Relaxed structures from a DFT study of Cu on N's site in free-standing monolayer h-BN

They can include metastable forms and reference structures, such as a clean host or a free molecule. Learned potentials proposed many of the starting structures, and made any amorphous part.

A slab (B81CuN80, charge -2), relaxed in r2SCAN+rVV10:
162
Lattice="22.4948 0 0 -11.2474 19.4811 0 0 0 16" pbc="T T F"
Cu -0.096 1.391 6.977
B 1.291 2.19 8.097
N 2.5 1.459 8.463
N 1.263 3.601 8.468
N 3.764 3.617 8.517
B 3.743 2.172 8.555
B 2.502 4.321 8.561
B 5.004 4.333 8.614
N 4.997 1.456 8.693
B 6.245 2.171 8.705
N 6.258 3.615 8.668
B 7.505 4.334 8.721
N 2.509 5.764 8.706
N 5.01 5.777 8.677
N 7.51 5.779 8.738
B 3.753 6.487 8.72
B 6.256 6.497 8.73
N 6.23 16.583 8.732
B 4.985 17.308 8.734
B 7.481 17.309 8.723
N 4.98 18.749 8.726
N 7.462 18.738 8.693
B 6.234 19.469 8.718
B 8.707 19.457 8.716
B 4.976 0.018 8.792
B 7.486 0.007 8.815
B 9.99 0.001 8.82
B 2.456 0.056 8.772
N 7.498 1.449 8.767
N 9.998 1.445 8.801
N 12.499 1.442 8.806
N 15 1.437 8.789
N 17.505 1.428 8.76
N 20.012 1.399 8.774
B 18.783 2.131 8.807
B 8.748 2.168 8.775
B 11.251 2.165 8.806
B 13.756 2.16 8.813
B 16.264 2.15 8.805
N 8.757 3.613 8.761
N 11.257 3.61 8.815
N 13.761 3.605 8.846
B 0.026 4.264 8.779
B 10.007 4.333 8.795
B 12.512 4.328 8.843
N 10.01 5.778 8.811
B 1.254 6.465 8.808
B 8.759 6.5 8.789
N 3.754 7.933 8.788
N 6.257 7.941 8.777
N 8.759 7.945 8.819
B 2.499 8.644 8.837
B 5.002 8.656 8.795
B 7.506 8.665 8.81
N 5.001 10.1 8.824
N 7.505 10.109 8.834
B 3.746 10.815 8.843
B 6.251 10.826 8.828
N 3.743 12.259 8.842
N 6.248 12.268 8.827
B 4.993 12.983 8.82
B 7.499 12.997 8.831
N 2.488 14.422 8.836
N 4.988 14.423 8.795
N 7.494 14.437 8.804
B 3.738 15.145 8.798
B 6.239 15.148 8.772
B 8.745 15.174 8.817
N 1.237 16.589 8.829
N 3.733 16.586 8.771
N 8.739 16.61 8.768
B -0.011 17.314 8.842
B 2.488 17.311 8.792
B 9.988 17.365 8.812
N -5.013 18.773 8.844
N -2.509 18.763 8.842
N -0.009 18.758 8.823
N 2.488 18.754 8.783
N 9.968 18.796 8.776
B 1.243 19.478 8.802
B 3.741 19.474 8.761
N 16.269 3.594 8.874
N 18.785 3.567 8.942
B 15.021 4.318 8.881
B 17.538 4.296 8.937
N 0.019 5.728 8.874
N 12.512 5.774 8.872
N 15.016 5.764 8.929
B 11.262 6.498 8.855
B 13.767 6.491 8.916
N 1.254 7.918 8.864
N 11.26 7.944 8.883
N 13.761 7.938 8.945
B 0.005 8.634 8.93
B 10.009 8.668 8.862
B 12.511 8.666 8.925
N 0 10.085 8.94
N 2.498 10.091 8.864
N 10.007 10.113 8.884
N 12.505 10.113 8.95
B 1.246 10.81 8.899
B 8.755 10.836 8.86
B 11.255 10.841 8.925
N 1.243 12.256 8.895
N 8.752 12.279 8.864
N 11.25 12.287 8.94
B -0.008 12.979 8.917
B 2.492 12.979 8.856
B 10 13.014 8.895
N -0.011 14.424 8.896
N 9.997 14.457 8.887
B -1.261 15.15 8.91
B 1.239 15.145 8.852
B 11.24 15.205 8.944
N -3.763 16.603 8.924
N -1.262 16.594 8.88
N 11.233 16.649 8.947
B -5.017 17.333 8.913
B -2.513 17.32 8.881
N -7.527 18.799 8.863
B -0.135 0.241 8.981
B -1.108 1.927 8.981
N -1.157 3.47 8.998
B -2.416 4.224 8.986
N -2.456 5.702 9.008
N 17.524 5.745 8.986
B -3.706 6.441 9.008
B -1.223 6.445 8.968
B 16.275 6.475 8.97
N -3.728 7.902 9.021
N -1.237 7.904 8.983
N 16.263 7.924 8.998
B -4.977 8.637 9.016
B -2.484 8.63 9.006
B 15.013 8.656 8.982
N -4.992 10.091 9.023
N -2.496 10.083 9.005
N 15.003 10.105 9.001
B -6.242 10.826 9.016
B -3.745 10.813 9.013
B -1.25 10.808 8.97
B 13.754 10.838 8.984
N -6.254 12.277 9.022
N -3.754 12.263 9.005
N -1.256 12.257 8.958
N 13.745 12.286 9.001
B -7.506 13.017 9.015
B -5.005 12.996 9.01
B -2.506 12.984 8.972
B 12.495 13.022 8.977
N -5.012 14.443 8.997
N -2.511 14.43 8.952
N -7.518 14.467 9.018
N 12.487 14.468 8.991
B -8.772 15.216 9.007
B -6.265 15.18 8.998
B -3.762 15.159 8.959
N -6.27 16.622 8.971
N -8.787 16.668 9.004
B -10.046 17.442 8.985
B -7.527 17.364 8.958
N -10.07 18.909 8.995
